Relaxed surfaces of Cd4TeS3 (R3m)

Miller indices refer to the conventional cell with roughly a = 4.3 Å, c = 42.4 Å. A slab's termination, or an adsorbate's site, needn't be the most stable one. Unless it was free, the lattice is the bulk crystal's, which may come from another functional.

A (11-20) slab (20 Cd, 15 S and 5 Te atoms), relaxed in r2SCAN+rVV10:
40
Lattice="7.2935 0 0 2.4312 13.824 0 0 0 22.8019" pbc="T T F"
Te 7.143 12.643 6.442
S 7.292 2.523 7.056
S 2.455 5.771 7.142
S 4.894 9.076 7.137
Cd 6.964 0.102 7.281
Cd 7.069 10.154 7.645
Cd 2.203 3.397 7.721
Cd 4.645 6.711 7.733
Cd 6.253 13.604 8.93
Te 3.665 12.607 9.108
Cd 6.21 3.138 9.247
Cd 3.72 9.802 9.238
S 3.791 2.31 9.301
Cd 1.317 6.511 9.264
S 8.566 9.059 9.323
S 6.204 5.677 9.368
S 7.412 2.405 11.401
Cd 2.577 3.111 11.401
S 2.511 5.678 11.401
Cd 4.927 6.497 11.401
S 4.887 9.044 11.401
Cd 7.325 9.841 11.401
Te 7.262 12.65 11.401
Cd 2.555 13.702 11.401
S 6.204 5.677 13.434
S 3.791 2.31 13.501
Cd 1.317 6.511 13.538
S 8.566 9.059 13.479
Cd 6.21 3.138 13.555
Cd 3.72 9.802 13.564
Te 3.665 12.607 13.693
Cd 6.253 13.604 13.872
Cd 2.203 3.397 15.081
Cd 4.645 6.711 15.068
Cd 7.069 10.154 15.157
Cd 6.964 0.102 15.521
S 7.292 2.523 15.746
S 2.455 5.771 15.66
S 4.894 9.076 15.665
Te 7.143 12.643 16.36

A (11-23) slab (20 Cd, 15 S and 5 Te atoms), relaxed in r2SCAN+rVV10 with the first 16 atoms held:
40
Lattice="7.2935 0 0 -1.2156 13.9834 0 0 0 24.3684" pbc="T T F"
S 2.431 5.072 10.325
Cd 4.862 5.82 10.439
S 4.862 8.312 10.819
Cd 0 9.071 10.934
Te 0 11.821 11.353
Cd 2.431 13.038 11.538
S 3.647 1.521 11.914
Cd 6.078 2.262 12.027
S 6.078 4.755 12.406
Cd 1.216 5.503 12.52
S 1.216 7.995 12.9
Cd 3.647 8.754 13.016
Te 3.647 11.504 13.434
Cd 6.078 12.721 13.62
S 0 1.204 13.995
Cd 2.431 1.945 14.108
Te -0.363 12.864 6.345
Cd 1.885 13.857 7.326
S 3.64 2.264 7.674
S 5.987 5.314 8.251
Cd 5.879 2.842 8.47
S 1.076 8.725 8.69
Cd 0.829 6.299 8.856
Cd -1.001 13.06 8.956
Te 3.568 12.332 9.064
Cd 3.245 9.627 9.378
Cd 2.425 2.548 9.819
S 0.09 1.568 9.968
S 2.412 4.491 14.525
Cd 4.898 5.108 14.582
S 5.074 7.684 14.846
Cd 0.144 8.907 15.065
Cd 2.044 12.565 15.404
Cd 5.681 1.881 15.743
Te -0.333 11.419 16.06
S 3.484 0.916 16.169
Cd 0.703 5.203 16.202
Cd 3.191 7.655 16.246
S 5.863 4.161 16.708
S 1.044 7.503 17.128

A (11-20) slab (32 Cd, 24 S and 8 Te atoms), relaxed in r2SCAN+rVV10 with the first 16 atoms held:
64
Lattice="7.2935 0 0 2.4312 13.824 0 0 0 29.1183" pbc="T T F"
Cd 3.647 0.005 13.506
S 3.647 2.501 13.506
Cd 6.078 3.25 13.506
S 6.078 5.772 13.506
Cd 1.216 6.529 13.506
S 8.509 9.05 13.506
Cd 3.647 9.817 13.506
Te 3.647 12.599 13.506
Cd 7.294 0.005 15.612
S 7.294 2.501 15.612
Cd 2.431 3.25 15.612
S 2.431 5.772 15.612
Cd 4.862 6.529 15.612
S 4.862 9.05 15.612
Cd 7.294 9.817 15.612
Te 7.294 12.599 15.612
Te 7.087 12.677 6.295
S 7.158 2.637 7.046
Cd 6.849 0.204 7.186
S 2.368 5.872 7.151
S 4.855 9.14 7.153
Cd 7.024 10.252 7.645
Cd 2.073 3.501 7.721
Cd 4.565 6.785 7.777
Cd 6.157 13.708 8.734
Te 3.583 12.697 8.978
Cd 6.071 3.214 9.243
Cd 3.654 9.896 9.226
S 3.653 2.385 9.292
Cd 1.204 6.626 9.251
S 6.108 5.75 9.427
S 8.499 9.165 9.355
Te 7.184 12.721 11.17
Cd 2.463 13.755 11.289
S 7.283 2.459 11.393
Cd 2.424 3.215 11.394
S 2.408 5.765 11.382
S 4.84 9.108 11.384
Cd 4.82 6.571 11.464
Cd 7.268 9.93 11.472
Cd 3.621 9.93 17.647
S 3.636 2.459 17.725
Cd 6.071 3.215 17.724
S 6.055 5.765 17.736
Cd 1.173 6.571 17.654
S 8.487 9.108 17.735
Cd 6.11 13.755 17.829
Te 3.537 12.721 17.949
S 2.462 5.75 19.691
S 7.299 2.385 19.826
S 4.852 9.165 19.763
Cd 2.424 3.214 19.875
Cd 4.851 6.626 19.867
Cd 7.301 9.896 19.892
Te 7.23 12.697 20.141
Cd 2.51 13.708 20.385
Cd 8.212 6.785 21.341
Cd 5.719 3.501 21.398
Cd 3.377 10.252 21.473
Cd 3.202 0.204 21.933
S 6.015 5.872 21.967
S 8.502 9.14 21.965
S 3.511 2.637 22.072
Te 3.441 12.677 22.823
